Relaxed structures: YCo4Sn6

Films of YCo4Sn6 with (001) faces were cut to different thicknesses. Each has the bulk's composition, and bare surfaces. Indices refer to the conventional cell of the ordered crystal (I-42m). The in-plane lattice was held at the bulk's, and all atoms relaxed.

The (001) surface of YCo4Sn6 (I-42m), 4.6 Å film, relaxed in r2SCAN:
11
Lattice="6.6634 0 0 0 6.6634 0 0 0 16.8557" pbc="T T F"
Sn 5.561 1.102 6.384
Sn 1.102 5.561 6.384
Co 1.097 1.097 7.865
Co 5.566 5.566 7.865
Sn 3.332 0 8.428
Sn 0 3.332 8.428
Y 3.332 3.332 8.428
Co 5.566 1.097 8.991
Co 1.097 5.566 8.991
Sn 1.102 1.102 10.472
Sn 5.561 5.561 10.472

The (001) surface of YCo4Sn6 (I-42m), 4.6 Å film, relaxed in PBEsol:
11
Lattice="6.6044 0 0 0 6.6044 0 0 0 16.8557" pbc="T T F"
Sn 5.492 1.112 6.391
Sn 1.112 5.492 6.391
Co 1.085 1.085 7.855
Co 5.519 5.519 7.855
Sn 3.302 0 8.428
Sn 0 3.302 8.428
Y 3.302 3.302 8.428
Co 5.519 1.085 9
Co 1.085 5.519 9
Sn 1.112 1.112 10.464
Sn 5.492 5.492 10.464

The (001) surface of YCo4Sn6 (I-42m), 9.3 Å film, relaxed in r2SCAN:
22
Lattice="6.6634 0 0 0 6.6634 0 0 0 21.5029" pbc="T T F"
Sn 5.577 1.087 6.294
Sn 1.087 5.577 6.294
Co 0.994 0.994 7.879
Co 5.67 5.67 7.879
Sn 3.332 0 8.15
Sn 0 3.332 8.15
Y 3.332 3.332 8.31
Co 5.451 1.213 9.08
Co 1.213 5.451 9.08
Sn 1.143 1.143 10.367
Sn 5.52 5.52 10.367
Sn 4.475 2.188 11.136
Sn 2.188 4.475 11.136
Co 2.119 2.119 12.423
Co 4.545 4.545 12.423
Y 0 0 13.192
Sn 3.332 0 13.353
Sn 0 3.332 13.353
Co 4.325 2.338 13.624
Co 2.338 4.325 13.624
Sn 2.245 2.245 15.209
Sn 4.418 4.418 15.209

The (001) surface of YCo4Sn6 (I-42m), 9.3 Å film, relaxed in PBEsol:
22
Lattice="6.6044 0 0 0 6.6044 0 0 0 21.5029" pbc="T T F"
Sn 5.512 1.092 6.299
Sn 1.092 5.512 6.299
Co 0.987 0.987 7.875
Co 5.618 5.618 7.875
Sn 3.302 0 8.165
Sn 0 3.302 8.165
Y 3.302 3.302 8.333
Co 5.414 1.191 9.084
Co 1.191 5.414 9.084
Sn 1.149 1.149 10.366
Sn 5.456 5.456 10.366
Sn 4.451 2.153 11.137
Sn 2.153 4.451 11.137
Co 2.111 2.111 12.419
Co 4.493 4.493 12.419
Y 0 0 13.169
Sn 3.302 0 13.338
Sn 0 3.302 13.338
Co 4.289 2.316 13.628
Co 2.316 4.289 13.628
Sn 2.21 2.21 15.204
Sn 4.394 4.394 15.204

The (001) surface of YCo4Sn6 (I-42m), 13.9 Å film, relaxed in r2SCAN:
33
Lattice="6.6634 0 0 0 6.6634 0 0 0 26.15" pbc="T T F"
Sn 5.565 1.099 6.292
Sn 1.099 5.565 6.292
Co 0.989 0.989 7.862
Co 5.674 5.674 7.862
Sn 3.332 0 8.115
Sn 0 3.332 8.115
Y 3.332 3.332 8.198
Co 5.45 1.213 9.1
Co 1.213 5.45 9.1
Sn 1.161 1.161 10.331
Sn 5.502 5.502 10.331
Sn 4.46 2.204 11.102
Sn 2.204 4.46 11.102
Co 2.186 2.186 12.409
Co 4.478 4.478 12.409
Y 0 0 13.075
Sn 3.332 0 13.075
Sn 0 3.332 13.075
Co 4.478 2.186 13.741
Co 2.186 4.478 13.741
Sn 2.204 2.204 15.048
Sn 4.46 4.46 15.048
Sn 5.502 1.161 15.819
Sn 1.161 5.502 15.819
Co 1.213 1.213 17.05
Co 5.45 5.45 17.05
Sn 3.332 0 18.035
Sn 0 3.332 18.035
Y 3.332 3.332 17.952
Co 5.674 0.989 18.288
Co 0.989 5.674 18.288
Sn 1.099 1.099 19.858
Sn 5.565 5.565 19.858
